Relaxed structures from a DFT study of the bcc Mo(110) / 12.5 Si atoms per nm² / bcc Mo(110) junction

They can include metastable forms and reference structures, such as a clean host or a free molecule. Learned potentials proposed many of the starting structures, and made any amorphous part.

The stack (Mo81Si7), relaxed in r2SCAN under constraints:
88
Lattice="7.7178 0 0 2.5726 7.2764 0 0 0 36" pbc="T T F"
Mo 3.859 0 6.5
Mo 1.286 0.91 6.5
Mo 6.431 1.819 6.5
Mo 3.859 2.729 6.5
Mo 1.286 3.638 6.5
Mo 6.431 4.548 6.5
Mo 3.859 5.457 6.5
Mo 9.004 6.367 6.5
Mo 0 0 8.728
Mo 5.145 0.91 8.728
Mo 2.573 1.819 8.728
Mo 7.718 2.729 8.728
Mo 5.145 3.638 8.728
Mo 2.573 4.548 8.728
Mo 7.718 5.457 8.728
Mo 5.145 6.367 8.728
Mo 3.861 2.727 10.949
Mo 3.86 5.456 10.942
Mo 1.281 0.906 10.963
Mo 6.429 1.819 10.95
Mo 9.001 3.638 10.954
Mo 6.428 4.547 10.954
Mo 9.002 6.37 10.983
Mo 6.43 7.274 10.956
Mo 5.132 0.929 13.202
Mo 2.558 1.804 13.164
Mo 7.708 2.725 13.173
Mo 5.153 3.646 13.184
Mo 2.585 4.533 13.182
Mo 7.721 5.456 13.178
Mo 5.149 6.354 13.186
Mo 2.572 7.27 13.171
Mo 3.839 -0.001 15.337
Mo 1.316 3.66 15.324
Mo 1.293 0.924 15.397
Mo 6.428 1.787 15.431
Si 3.886 2.753 15.373
Mo 6.405 4.458 15.428
Mo 3.856 5.474 15.403
Mo 8.998 6.363 15.405
Si 5.056 0.789 17.441
Si 7.837 2.804 17.401
Mo 2.587 1.818 17.512
Mo 2.654 4.445 17.527
Mo 7.713 5.451 17.526
Si 2.71 7.066 17.495
Mo 5.207 6.311 17.56
Mo 5.317 3.395 17.882
Mo 1.191 0.979 19.598
Mo 8.982 6.472 19.605
Mo 3.824 0.172 19.683
Si 3.532 2.86 19.744
Mo 8.851 3.724 19.663
Si 6.406 4.873 19.733
Mo 3.803 5.527 19.658
Si 6.384 1.886 19.764
Mo 7.637 0.102 21.832
Mo 5.071 3.726 21.819
Mo 2.516 4.614 21.824
Mo 5.098 6.437 21.824
Mo 5.082 1.01 21.861
Mo 2.469 1.89 21.873
Mo 7.642 2.821 21.855
Mo 7.671 5.568 21.869
Mo 3.791 0.084 24.075
Mo 1.222 0.991 24.063
Mo 6.365 1.903 24.081
Mo 3.804 2.825 24.058
Mo 8.937 3.725 24.075
Mo 6.352 4.625 24.057
Mo 3.783 5.556 24.063
Mo 8.942 6.449 24.063
Mo 7.65 0.087 26.293
Mo 5.077 0.996 26.293
Mo 2.505 1.906 26.293
Mo 7.65 2.815 26.293
Mo 5.077 3.725 26.293
Mo 2.505 4.634 26.293
Mo 7.65 5.544 26.293
Mo 5.077 6.454 26.293
Mo 3.791 0.087 28.521
Mo 1.219 0.996 28.521
Mo 6.364 1.906 28.521
Mo 3.791 2.815 28.521
Mo 8.936 3.725 28.521
Mo 6.364 4.634 28.521
Mo 3.791 5.544 28.521
Mo 8.936 6.454 28.521

The stack (Mo81Si7), relaxed in r2SCAN under constraints:
88
Lattice="7.7178 0 0 2.5726 7.2764 0 0 0 36" pbc="T T F"
Mo 3.859 0 6.5
Mo 1.286 0.91 6.5
Mo 6.431 1.819 6.5
Mo 3.859 2.729 6.5
Mo 1.286 3.638 6.5
Mo 6.431 4.548 6.5
Mo 3.859 5.457 6.5
Mo 9.004 6.367 6.5
Mo 0 0 8.728
Mo 5.145 0.91 8.728
Mo 2.573 1.819 8.728
Mo 7.718 2.729 8.728
Mo 5.145 3.638 8.728
Mo 2.573 4.548 8.728
Mo 7.718 5.457 8.728
Mo 5.145 6.367 8.728
Mo 6.431 1.825 10.946
Mo 9.01 6.359 10.946
Mo 3.855 0.002 10.953
Mo 1.292 0.913 10.955
Mo 3.858 2.732 10.961
Mo 1.298 3.637 10.961
Mo 6.424 4.55 10.956
Mo 3.856 5.455 10.98
Mo 5.138 0.906 13.143
Mo 7.715 0.016 13.186
Mo 2.579 1.841 13.215
Mo 7.73 2.754 13.157
Mo 5.144 3.627 13.235
Mo 2.592 4.529 13.211
Mo 7.719 5.451 13.155
Mo 5.125 6.369 13.169
Si 6.419 1.811 15.181
Mo 3.916 0.02 15.266
Mo 1.227 0.944 15.374
Mo 8.952 3.652 15.414
Mo 6.414 4.581 15.359
Mo 3.85 5.496 15.433
Mo 9.013 6.351 15.363
Mo 3.898 2.708 15.731
Si 5.129 0.792 17.425
Mo 7.616 0.027 17.521
Si 1.868 2.152 17.531
Mo 6.937 2.631 17.501
Si 4.998 4.359 17.534
Si 2.415 4.717 17.522
Mo 7.654 5.486 17.501
Mo 5.317 6.93 17.615
Mo 3.997 2.458 19.14
Mo 8.916 3.693 19.609
Mo 3.752 5.498 19.622
Mo 8.937 6.368 19.641
Mo 1.187 0.956 19.688
Mo 6.348 4.599 19.677
Si 6.477 1.905 19.88
Si 6.268 7.213 19.909
Mo 7.633 0.025 21.836
Mo 5.086 0.919 21.825
Mo 2.534 1.826 21.769
Mo 5.07 3.617 21.771
Mo 2.52 4.535 21.817
Mo 7.635 5.486 21.833
Mo 7.682 2.779 21.892
Mo 5.027 6.353 21.9
Mo 3.793 2.734 24.047
Mo 8.949 3.65 24.042
Mo 3.784 5.456 24.047
Mo 3.792 0.017 24.062
Mo 1.22 0.923 24.062
Mo 6.36 1.834 24.062
Mo 6.357 4.556 24.064
Mo 8.939 6.37 24.064
Mo 7.65 0.009 26.283
Mo 5.077 0.919 26.283
Mo 2.504 1.828 26.283
Mo 7.65 2.738 26.283
Mo 5.077 3.647 26.283
Mo 2.504 4.557 26.283
Mo 7.65 5.466 26.283
Mo 5.077 6.376 26.283
Mo 3.791 0.009 28.511
Mo 1.218 0.919 28.511
Mo 6.363 1.828 28.511
Mo 3.791 2.738 28.511
Mo 8.936 3.647 28.511
Mo 6.363 4.557 28.511
Mo 3.791 5.466 28.511
Mo 8.936 6.376 28.511

The stack (Mo81Si7), relaxed in r2SCAN under constraints:
88
Lattice="7.7178 0 0 2.5726 7.2764 0 0 0 36" pbc="T T F"
Mo 3.859 0 6.5
Mo 1.286 0.91 6.5
Mo 6.431 1.819 6.5
Mo 3.859 2.729 6.5
Mo 1.286 3.638 6.5
Mo 6.431 4.548 6.5
Mo 3.859 5.457 6.5
Mo 9.004 6.367 6.5
Mo 0 0 8.728
Mo 5.145 0.91 8.728
Mo 2.573 1.819 8.728
Mo 7.718 2.729 8.728
Mo 5.145 3.638 8.728
Mo 2.573 4.548 8.728
Mo 7.718 5.457 8.728
Mo 5.145 6.367 8.728
Mo 3.86 0.002 10.947
Mo 1.285 0.908 10.943
Mo 3.857 2.734 10.947
Mo 6.436 4.55 10.943
Mo 6.436 1.821 10.958
Mo 1.292 3.643 10.974
Mo 3.85 5.452 10.97
Mo 9.005 6.363 10.954
Mo 5.161 0.906 13.148
Mo 7.739 2.747 13.142
Mo 5.108 6.339 13.121
Mo 7.704 0.022 13.214
Mo 2.587 1.802 13.199
Mo 5.156 3.617 13.204
Mo 2.573 4.564 13.199
Mo 7.718 5.474 13.214
Si 6.297 7.206 15.178
Si 6.465 1.913 15.257
Mo 3.887 2.651 15.333
Mo 1.297 0.898 15.389
Mo 1.331 3.621 15.409
Mo 6.446 4.544 15.371
Mo 3.925 5.502 15.426
Mo 8.933 6.453 15.488
Mo 5.063 0.536 17.322
Si 2.623 1.93 17.461
Mo 7.735 2.492 17.49
Mo 5.212 3.496 17.5
Mo 2.688 4.5 17.51
Si 7.8 5.061 17.54
Si 2.639 7.134 17.5
Mo 5.361 6.456 17.678
Mo 1.491 0.539 19.512
Mo 6.499 1.49 19.574
Mo 3.978 2.448 19.629
Mo 1.375 3.37 19.592
Mo 9.126 6.094 19.611
Mo 6.537 4.341 19.667
Si 3.958 5.079 19.743
Si 6.7 7.062 19.822
Mo 2.706 1.517 21.787
Mo 7.851 2.428 21.801
Mo 5.267 3.374 21.796
Mo 7.836 5.189 21.801
Mo 2.719 6.969 21.786
Mo 5.316 0.652 21.879
Mo 2.685 4.245 21.859
Mo 5.262 6.085 21.852
Mo 1.418 0.629 24.047
Mo 6.574 1.54 24.031
Mo 1.413 3.349 24.026
Mo 3.987 5.171 24.042
Mo 3.987 2.442 24.057
Mo 6.567 4.258 24.053
Mo 9.139 6.084 24.057
Mo 6.563 6.991 24.054
Mo 5.278 0.626 26.273
Mo 2.705 1.536 26.273
Mo 7.85 2.445 26.273
Mo 5.278 3.355 26.273
Mo 2.705 4.264 26.273
Mo 7.85 5.174 26.273
Mo 5.278 6.083 26.273
Mo 2.705 6.993 26.273
Mo 1.419 0.626 28.501
Mo 6.564 1.536 28.501
Mo 3.991 2.445 28.501
Mo 1.419 3.355 28.501
Mo 6.564 4.264 28.501
Mo 3.991 5.174 28.501
Mo 9.136 6.083 28.501
Mo 6.564 6.993 28.501

The stack (Mo82Si7), relaxed in r2SCAN under constraints:
89
Lattice="7.7178 0 0 2.5726 7.2764 0 0 0 36" pbc="T T F"
Mo 3.859 0 6.5
Mo 1.286 0.91 6.5
Mo 6.431 1.819 6.5
Mo 3.859 2.729 6.5
Mo 1.286 3.638 6.5
Mo 6.431 4.548 6.5
Mo 3.859 5.457 6.5
Mo 9.004 6.367 6.5
Mo 0 0 8.728
Mo 5.145 0.91 8.728
Mo 2.573 1.819 8.728
Mo 7.718 2.729 8.728
Mo 5.145 3.638 8.728
Mo 2.573 4.548 8.728
Mo 7.718 5.457 8.728
Mo 5.145 6.367 8.728
Mo 1.289 0.91 10.941
Mo 6.437 1.821 10.944
Mo 6.433 4.546 10.938
Mo 6.425 7.275 10.942
Mo 3.855 2.737 10.962
Mo 1.298 3.644 10.97
Mo 3.841 5.447 10.967
Mo 9.011 6.359 10.968
Mo 5.16 0.926 13.12
Mo 7.77 2.751 13.108
Mo 5.08 6.32 13.091
Mo 7.703 0.004 13.24
Mo 2.587 1.815 13.236
Mo 5.142 3.621 13.221
Mo 7.714 5.472 13.214
Mo 2.576 4.542 13.256
Si 6.367 7.228 14.947
Si 6.54 1.867 15.069
Mo 1.303 0.902 15.422
Mo 8.96 3.63 15.437
Mo 6.385 4.518 15.354
Mo 3.881 5.462 15.485
Mo 3.979 2.588 15.619
Mo 8.866 6.46 15.559
Mo 6.104 6.873 17.252
Mo 6.998 2.171 17.479
Si 7.691 4.768 17.48
Mo 2.514 4.584 17.654
Si 3.499 6.956 17.76
Mo 1.912 2.052 17.865
Si 4.452 1.867 18.039
Mo 5.145 4.465 18.04
Mo 8.612 7.039 18.267
Mo 8.164 4.048 19.9
Mo 3.278 0.176 19.96
Mo 0.545 1.173 20.034
Mo 3.184 3.005 20.082
Mo 3.122 5.734 20.097
Mo 5.759 2.118 20.165
Si 5.603 4.769 20.45
Si 8.349 6.685 20.572
Mo 4.43 1.164 22.305
Mo 1.85 2.094 22.263
Mo 7.001 3.015 22.297
Mo 1.839 4.821 22.282
Mo 4.441 6.632 22.278
Mo 7.063 0.316 22.427
Mo 4.373 3.885 22.411
Mo 6.984 5.709 22.399
Mo 3.133 0.277 24.55
Mo 3.128 2.992 24.548
Mo 0.586 1.189 24.55
Mo 5.711 2.091 24.58
Mo 8.289 3.9 24.556
Mo 5.707 4.815 24.574
Mo 3.137 5.727 24.576
Mo 8.291 6.637 24.575
Mo 6.999 0.27 26.789
Mo 4.427 1.179 26.789
Mo 1.854 2.089 26.789
Mo 6.999 2.998 26.789
Mo 4.427 3.908 26.789
Mo 1.854 4.818 26.789
Mo 6.999 5.727 26.789
Mo 4.427 6.637 26.789
Mo 3.14 0.27 29.017
Mo 0.568 1.179 29.017
Mo 5.713 2.089 29.017
Mo 3.14 2.998 29.017
Mo 8.285 3.908 29.017
Mo 5.713 4.818 29.017
Mo 3.14 5.727 29.017
Mo 8.285 6.637 29.017

The stack (Mo81Si7), relaxed in r2SCAN under constraints:
88
Lattice="7.7178 0 0 2.5726 7.2764 0 0 0 36" pbc="T T F"
Mo 3.859 0 6.5
Mo 1.286 0.91 6.5
Mo 6.431 1.819 6.5
Mo 3.859 2.729 6.5
Mo 1.286 3.638 6.5
Mo 6.431 4.548 6.5
Mo 3.859 5.457 6.5
Mo 9.004 6.367 6.5
Mo 0 0 8.728
Mo 5.145 0.91 8.728
Mo 2.573 1.819 8.728
Mo 7.718 2.729 8.728
Mo 5.145 3.638 8.728
Mo 2.573 4.548 8.728
Mo 7.718 5.457 8.728
Mo 5.145 6.367 8.728
Mo 3.859 0 10.951
Mo 1.289 0.911 10.959
Mo 6.428 1.825 10.955
Mo 3.863 2.732 10.964
Mo 1.286 3.638 10.952
Mo 6.427 4.545 10.964
Mo 3.863 5.452 10.955
Mo 9.002 6.365 10.959
Mo 0 0 13.125
Mo 5.147 0.93 13.2
Mo 2.586 1.828 13.164
Mo 7.698 2.733 13.2
Mo 5.145 3.638 13.214
Mo 2.593 4.544 13.2
Mo 7.705 5.448 13.164
Mo 5.143 6.347 13.2
Mo 1.256 0.887 15.247
Mo 9.034 6.389 15.247
Mo 3.859 0 15.419
Mo 1.286 3.638 15.419
Mo 6.418 1.838 15.473
Mo 3.827 2.706 15.456
Mo 6.463 4.571 15.457
Mo 3.872 5.439 15.474
Si 0 0.001 17.252
Si 4.721 1.095 17.556
Si 7.683 3.192 17.556
Si 2.607 4.084 17.556
Si 5.57 6.181 17.556
Mo 2.097 1.479 17.668
Mo 5.145 3.637 17.656
Mo 8.195 5.797 17.668
Mo 6.759 1.357 19.164
Mo 3.532 5.92 19.162
Mo 3.859 -0.001 19.747
Mo 3.879 2.742 19.685
Mo 1.287 3.638 19.747
Mo 6.411 4.533 19.685
Si 1.456 1.03 20.05
Si 8.835 6.246 20.05
Mo 0 -0.001 21.906
Mo 5.174 0.909 21.851
Mo 7.71 2.702 21.852
Mo 5.146 3.637 21.863
Mo 2.582 4.573 21.852
Mo 5.117 6.366 21.851
Mo 2.644 1.869 22.003
Mo 7.647 5.406 22.003
Mo 1.284 0.907 24.127
Mo 6.43 1.821 24.116
Mo 3.871 2.735 24.128
Mo 1.287 3.637 24.135
Mo 6.42 4.54 24.128
Mo 3.861 5.454 24.116
Mo 9.007 6.368 24.127
Mo 6.432 7.276 24.135
Mo 5.146 0.909 26.351
Mo 2.573 1.818 26.351
Mo 7.718 2.728 26.351
Mo 5.146 3.637 26.351
Mo 2.573 4.547 26.351
Mo 7.718 5.457 26.351
Mo 5.146 6.366 26.351
Mo 2.573 7.276 26.351
Mo 1.287 0.909 28.579
Mo 6.432 1.818 28.579
Mo 3.859 2.728 28.579
Mo 1.287 3.637 28.579
Mo 6.432 4.547 28.579
Mo 3.859 5.457 28.579
Mo 9.004 6.366 28.579
Mo 6.432 7.276 28.579

The stack (Mo81Si7), relaxed in r2SCAN under constraints:
88
Lattice="7.7178 0 0 2.5726 7.2764 0 0 0 36" pbc="T T F"
Mo 3.859 0 6.5
Mo 1.286 0.91 6.5
Mo 6.431 1.819 6.5
Mo 3.859 2.729 6.5
Mo 1.286 3.638 6.5
Mo 6.431 4.548 6.5
Mo 3.859 5.457 6.5
Mo 9.004 6.367 6.5
Mo 0 0 8.728
Mo 5.145 0.91 8.728
Mo 2.573 1.819 8.728
Mo 7.718 2.729 8.728
Mo 5.145 3.638 8.728
Mo 2.573 4.548 8.728
Mo 7.718 5.457 8.728
Mo 5.145 6.367 8.728
Mo 3.852 0.004 10.943
Mo 6.436 1.823 10.922
Mo 1.289 3.648 10.945
Mo 9.005 6.362 10.942
Mo 1.291 0.905 10.953
Mo 3.869 2.737 10.978
Mo 6.417 4.542 10.973
Mo 3.863 5.46 10.962
Mo 5.177 0.916 13.126
Mo 2.563 1.823 13.145
Mo 7.696 2.714 13.115
Mo 0.004 0.004 13.152
Mo 5.133 3.65 13.246
Mo 2.545 4.541 13.188
Mo 7.708 5.485 13.177
Mo 5.175 6.374 13.214
Si 6.533 1.722 15.214
Mo 1.285 0.916 15.332
Si 3.458 2.854 15.298
Si 6.332 4.997 15.316
Si 9.047 6.244 15.299
Mo 4.104 0.3 15.435
Mo 8.744 3.648 15.38
Mo 3.799 5.448 15.37
Mo 5.376 3.158 16.982
Mo 7.583 0.048 17.427
Mo 2.545 1.816 17.524
Mo 2.538 4.549 17.464
Mo 7.66 5.441 17.492
Mo 5.111 6.338 17.466
Si 7.839 2.733 17.657
Si 4.911 0.727 17.857
Mo 1.199 0.898 19.637
Mo 3.83 2.684 19.609
Mo 6.383 4.462 19.59
Mo 3.835 5.437 19.63
Mo 8.915 6.354 19.638
Mo 6.383 1.808 19.669
Mo 8.997 3.641 19.705
Si 6.237 7.148 19.814
Mo 2.53 1.767 21.845
Mo 7.635 5.443 21.841
Mo 5.078 0.881 21.877
Mo 7.656 2.698 21.875
Mo 5.082 3.598 21.859
Mo 2.51 4.511 21.868
Mo 5.045 6.305 21.887
Mo 10.219 7.238 21.868
Mo 1.208 0.871 24.092
Mo 6.36 1.78 24.091
Mo 3.787 2.691 24.083
Mo 8.937 3.603 24.073
Mo 6.36 4.501 24.091
Mo 3.789 5.417 24.102
Mo 8.934 6.328 24.085
Mo 6.363 7.236 24.107
Mo 5.073 0.869 26.319
Mo 2.501 1.779 26.319
Mo 7.646 2.688 26.319
Mo 5.073 3.598 26.319
Mo 2.501 4.507 26.319
Mo 7.646 5.417 26.319
Mo 5.073 6.326 26.319
Mo 10.218 7.236 26.319
Mo 1.214 0.869 28.547
Mo 6.359 1.779 28.547
Mo 3.787 2.688 28.547
Mo 8.932 3.598 28.547
Mo 6.359 4.507 28.547
Mo 3.787 5.417 28.547
Mo 8.932 6.326 28.547
Mo 6.359 7.236 28.547

The stack (Mo82Si7), relaxed in r2SCAN under constraints:
89
Lattice="7.7178 0 0 2.5726 7.2764 0 0 0 36" pbc="T T F"
Mo 3.859 0 6.5
Mo 1.286 0.91 6.5
Mo 6.431 1.819 6.5
Mo 3.859 2.729 6.5
Mo 1.286 3.638 6.5
Mo 6.431 4.548 6.5
Mo 3.859 5.457 6.5
Mo 9.004 6.367 6.5
Mo 0 0 8.728
Mo 5.145 0.91 8.728
Mo 2.573 1.819 8.728
Mo 7.718 2.729 8.728
Mo 5.145 3.638 8.728
Mo 2.573 4.548 8.728
Mo 7.718 5.457 8.728
Mo 5.145 6.367 8.728
Mo 1.285 0.907 10.938
Mo 6.434 1.823 10.94
Mo 6.434 4.547 10.936
Mo 6.42 7.272 10.942
Mo 3.852 2.736 10.957
Mo 1.294 3.644 10.967
Mo 3.844 5.447 10.97
Mo 9.013 6.358 10.964
Mo 5.146 0.915 13.105
Mo 7.765 2.75 13.108
Mo 5.096 6.331 13.106
Mo 2.58 1.812 13.233
Mo 5.149 3.629 13.224
Mo 2.577 4.545 13.244
Mo 7.714 5.481 13.226
Mo 10.273 7.273 13.234
Si 6.493 1.86 15.02
Si 6.371 7.236 15.009
Mo 1.25 0.874 15.446
Mo 8.935 3.607 15.43
Mo 6.421 4.564 15.39
Mo 3.931 2.61 15.512
Mo 3.874 5.471 15.473
Mo 8.917 6.438 15.527
Mo 6.715 2.139 17.405
Mo 6.489 7.119 17.411
Si 7.755 4.72 17.539
Mo 2.549 4.517 17.633
Mo 1.648 1.982 17.82
Si 3.947 6.741 17.806
Si 4.142 2.325 17.925
Si 9.066 6.973 18.02
Mo 5.302 4.555 18.075
Mo 7.921 0.844 19.944
Mo 7.895 3.528 19.898
Mo 5.409 1.771 19.987
Mo 2.899 5.47 20.025
Mo 7.807 6.146 19.983
Mo 5.361 7.219 19.999
Mo 2.842 2.739 20.094
Si 5.392 4.482 20.461
Mo 4.077 0.838 22.233
Mo 1.493 1.775 22.227
Mo 6.654 2.66 22.216
Mo 9.221 4.499 22.238
Mo 4.087 6.323 22.235
Mo 9.207 7.212 22.226
Mo 4.049 3.557 22.324
Mo 6.684 5.422 22.329
Mo 7.928 0.852 24.457
Mo 5.368 1.755 24.484
Mo 2.779 2.664 24.484
Mo 7.939 3.575 24.483
Mo 5.363 4.486 24.501
Mo 2.786 5.408 24.486
Mo 7.942 6.313 24.486
Mo 5.355 7.231 24.475
Mo 4.074 0.853 26.708
Mo 1.501 1.762 26.708
Mo 6.646 2.672 26.708
Mo 4.074 3.581 26.708
Mo 9.219 4.491 26.708
Mo 6.646 5.4 26.708
Mo 4.074 6.31 26.708
Mo 9.219 7.219 26.708
Mo 7.933 0.853 28.936
Mo 5.36 1.762 28.936
Mo 2.787 2.672 28.936
Mo 7.933 3.581 28.936
Mo 5.36 4.491 28.936
Mo 2.787 5.4 28.936
Mo 7.933 6.31 28.936
Mo 5.36 7.219 28.936

The stack (Mo82Si7), relaxed in r2SCAN under constraints:
89
Lattice="7.7178 0 0 2.5726 7.2764 0 0 0 36" pbc="T T F"
Mo 3.859 0 6.5
Mo 1.286 0.91 6.5
Mo 6.431 1.819 6.5
Mo 3.859 2.729 6.5
Mo 1.286 3.638 6.5
Mo 6.431 4.548 6.5
Mo 3.859 5.457 6.5
Mo 9.004 6.367 6.5
Mo 0 0 8.728
Mo 5.145 0.91 8.728
Mo 2.573 1.819 8.728
Mo 7.718 2.729 8.728
Mo 5.145 3.638 8.728
Mo 2.573 4.548 8.728
Mo 7.718 5.457 8.728
Mo 5.145 6.367 8.728
Mo 1.287 0.904 10.944
Mo 6.435 1.818 10.944
Mo 3.852 2.737 10.952
Mo 1.292 3.644 10.953
Mo 6.429 4.549 10.952
Mo 3.861 5.463 10.979
Mo 9.007 6.358 10.956
Mo 6.428 7.267 10.953
Mo 5.113 0.884 13.121
Mo 7.746 2.747 13.142
Mo 0 0.001 13.214
Mo 2.569 1.809 13.186
Mo 5.142 3.634 13.191
Mo 2.553 4.549 13.203
Mo 7.709 5.444 13.212
Mo 5.144 6.367 13.188
Si 6.438 1.81 15.04
Mo 3.951 0.041 15.418
Mo 1.308 0.9 15.444
Mo 3.843 2.75 15.363
Mo 8.951 3.576 15.437
Mo 3.866 5.469 15.426
Mo 9.061 6.421 15.418
Mo 6.334 4.501 15.451
Mo 5.774 1.709 17.367
Si 4.661 3.952 17.492
Mo 2.995 1.73 17.634
Si 5.402 6.45 17.617
Mo 2.255 4.491 17.728
Si 8.173 6.558 17.706
Si 8.298 2.326 17.755
Mo 2.967 7.101 17.761
Mo 7.069 4.432 18.069
Mo 4.374 2.729 19.813
Mo 4.369 5.4 19.832
Mo 6.9 7.203 19.824
Mo 1.804 0.86 19.877
Mo 6.963 1.851 19.942
Mo 9.473 6.263 19.964
Si 1.818 3.543 20.068
Si 6.792 4.541 20.403
Mo 5.627 0.872 22.096
Mo 3.05 1.797 22.078
Mo 8.203 2.677 22.137
Mo 3.077 4.519 22.147
Mo 5.644 6.327 22.127
Mo 3.061 7.229 22.12
Mo 5.556 3.557 22.227
Mo 8.233 5.44 22.199
Mo 1.77 0.859 24.355
Mo 6.917 1.767 24.367
Mo 4.333 2.669 24.374
Mo 1.772 3.589 24.378
Mo 6.911 4.503 24.391
Mo 4.333 5.42 24.37
Mo 9.488 6.336 24.372
Mo 6.902 7.246 24.353
Mo 5.625 0.861 26.596
Mo 3.052 1.771 26.596
Mo 8.198 2.681 26.596
Mo 5.625 3.59 26.596
Mo 3.052 4.5 26.596
Mo 8.198 5.409 26.596
Mo 5.625 6.319 26.596
Mo 3.052 7.228 26.596
Mo 1.766 0.861 28.824
Mo 6.911 1.771 28.824
Mo 4.339 2.681 28.824
Mo 1.766 3.59 28.824
Mo 6.911 4.5 28.824
Mo 4.339 5.409 28.824
Mo 9.484 6.319 28.824
Mo 6.911 7.228 28.824

The stack (Mo82Si7), relaxed in r2SCAN under constraints:
89
Lattice="7.7178 0 0 2.5726 7.2764 0 0 0 36" pbc="T T F"
Mo 3.859 0 6.5
Mo 1.286 0.91 6.5
Mo 6.431 1.819 6.5
Mo 3.859 2.729 6.5
Mo 1.286 3.638 6.5
Mo 6.431 4.548 6.5
Mo 3.859 5.457 6.5
Mo 9.004 6.367 6.5
Mo 0 0 8.728
Mo 5.145 0.91 8.728
Mo 2.573 1.819 8.728
Mo 7.718 2.729 8.728
Mo 5.145 3.638 8.728
Mo 2.573 4.548 8.728
Mo 7.718 5.457 8.728
Mo 5.145 6.367 8.728
Mo 1.274 0.907 10.949
Mo 3.855 2.729 10.947
Mo 6.44 4.556 10.941
Mo 3.858 5.457 10.944
Mo 3.865 0.003 10.952
Mo 6.436 1.814 10.958
Mo 1.29 3.639 10.957
Mo 9.004 6.376 10.956
Mo 7.757 2.746 13.124
Mo 5.093 6.327 13.108
Mo 5.086 1.01 13.247
Mo 2.553 1.792 13.181
Mo 5.188 3.647 13.16
Mo 2.603 4.498 13.19
Mo 7.821 5.534 13.168
Mo 10.22 7.21 13.231
Si 3.249 0.041 15.233
Si 6.662 2.416 15.323
Mo 6.736 4.858 15.314
Si 3.992 2.628 15.368
Mo 4.11 5.209 15.428
Mo 0.92 0.748 15.487
Mo 1.502 3.303 15.488
Si 9.423 5.758 15.486
Mo 5.487 0.397 15.893
Mo 5.511 3.224 17.513
Mo 2.946 1.489 17.559
Mo 2.908 4.207 17.633
Mo 5.487 6.113 17.611
Mo 8.044 5.137 17.706
Mo 2.762 6.927 17.72
Si 8.131 2.391 17.774
Si 5.331 0.504 18.244
Mo 1.588 0.583 19.838
Mo 4.191 2.355 19.836
Mo 6.756 4.158 19.82
Mo 4.211 5.103 19.831
Mo 6.808 1.506 19.937
Mo 1.649 3.286 19.875
Mo 9.29 6.004 19.886
Si 6.598 6.795 20.038
Mo 2.918 1.43 22.049
Mo 5.465 0.543 22.112
Mo 8.048 2.374 22.097
Mo 5.456 3.262 22.087
Mo 2.888 4.17 22.078
Mo 8.02 5.105 22.063
Mo 5.416 5.962 22.107
Mo 2.889 6.903 22.086
Mo 1.592 0.535 24.311
Mo 6.744 1.441 24.308
Mo 4.167 2.355 24.304
Mo 1.604 3.263 24.291
Mo 6.74 4.164 24.313
Mo 4.168 5.08 24.316
Mo 9.317 5.989 24.308
Mo 6.743 6.901 24.33
Mo 5.455 0.532 26.539
Mo 2.883 1.442 26.539
Mo 8.028 2.351 26.539
Mo 5.455 3.261 26.539
Mo 2.883 4.17 26.539
Mo 8.028 5.08 26.539
Mo 5.455 5.989 26.539
Mo 2.883 6.899 26.539
Mo 1.596 0.532 28.767
Mo 6.741 1.442 28.767
Mo 4.169 2.351 28.767
Mo 1.596 3.261 28.767
Mo 6.741 4.17 28.767
Mo 4.169 5.08 28.767
Mo 9.314 5.989 28.767
Mo 6.741 6.899 28.767

The stack (Mo80Si7), relaxed in r2SCAN under constraints:
87
Lattice="7.7178 0 0 2.5726 7.2764 0 0 0 36" pbc="T T F"
Mo 3.859 0 6.5
Mo 1.286 0.91 6.5
Mo 6.431 1.819 6.5
Mo 3.859 2.729 6.5
Mo 1.286 3.638 6.5
Mo 6.431 4.548 6.5
Mo 3.859 5.457 6.5
Mo 9.004 6.367 6.5
Mo 0 0 8.728
Mo 5.145 0.91 8.728
Mo 2.573 1.819 8.728
Mo 7.718 2.729 8.728
Mo 5.145 3.638 8.728
Mo 2.573 4.548 8.728
Mo 7.718 5.457 8.728
Mo 5.145 6.367 8.728
Mo 3.862 2.726 10.948
Mo 3.861 5.458 10.942
Mo 1.282 0.905 10.963
Mo 6.431 1.819 10.952
Mo 9.004 3.641 10.955
Mo 6.426 4.547 10.953
Mo 9 6.37 10.98
Mo 6.431 7.276 10.957
Mo 5.125 0.929 13.203
Mo 2.561 1.807 13.165
Mo 7.701 2.724 13.167
Mo 5.148 3.648 13.186
Mo 2.583 4.53 13.177
Mo 7.718 5.461 13.175
Mo 5.153 6.354 13.194
Mo 2.577 7.27 13.176
Mo 1.316 3.66 15.309
Mo 3.856 0.022 15.358
Mo 1.285 0.93 15.382
Mo 6.409 1.784 15.441
Si 3.889 2.758 15.392
Mo 6.397 4.456 15.414
Mo 3.873 5.483 15.422
Mo 9.001 6.368 15.383
Si 7.805 2.789 17.356
Mo 2.567 1.788 17.518
Mo 2.626 4.438 17.499
Mo 7.709 5.451 17.487
Si 2.711 7.062 17.475
Si 5.034 0.786 17.574
Mo 5.22 6.332 17.565
Mo 5.319 3.388 17.934
Mo 8.927 6.475 19.544
Mo 1.21 0.955 19.582
Mo 8.726 3.688 19.602
Mo 3.738 5.488 19.605
Si 6.409 1.783 19.713
Si 3.463 2.81 19.68
Si 6.359 5.171 19.665
Mo 5.066 3.633 21.623
Mo 2.471 4.536 21.748
Mo 5.073 6.382 21.748
Mo 7.601 0.035 21.772
Mo 5.04 0.921 21.774
Mo 2.455 1.804 21.798
Mo 7.629 2.742 21.842
Mo 7.634 5.522 21.815
Mo 3.762 0.017 23.995
Mo 1.193 0.918 24
Mo 6.318 1.832 23.981
Mo 3.777 2.757 23.97
Mo 8.914 3.657 23.996
Mo 6.323 4.553 23.985
Mo 3.773 5.476 23.951
Mo 8.927 6.376 23.996
Mo 7.622 0.014 26.21
Mo 5.049 0.923 26.21
Mo 2.477 1.833 26.21
Mo 7.622 2.742 26.21
Mo 5.049 3.652 26.21
Mo 2.477 4.562 26.21
Mo 7.622 5.471 26.21
Mo 5.049 6.381 26.21
Mo 3.763 0.014 28.438
Mo 1.19 0.923 28.438
Mo 6.335 1.833 28.438
Mo 3.763 2.742 28.438
Mo 8.908 3.652 28.438
Mo 6.335 4.562 28.438
Mo 3.763 5.471 28.438
Mo 8.908 6.381 28.438
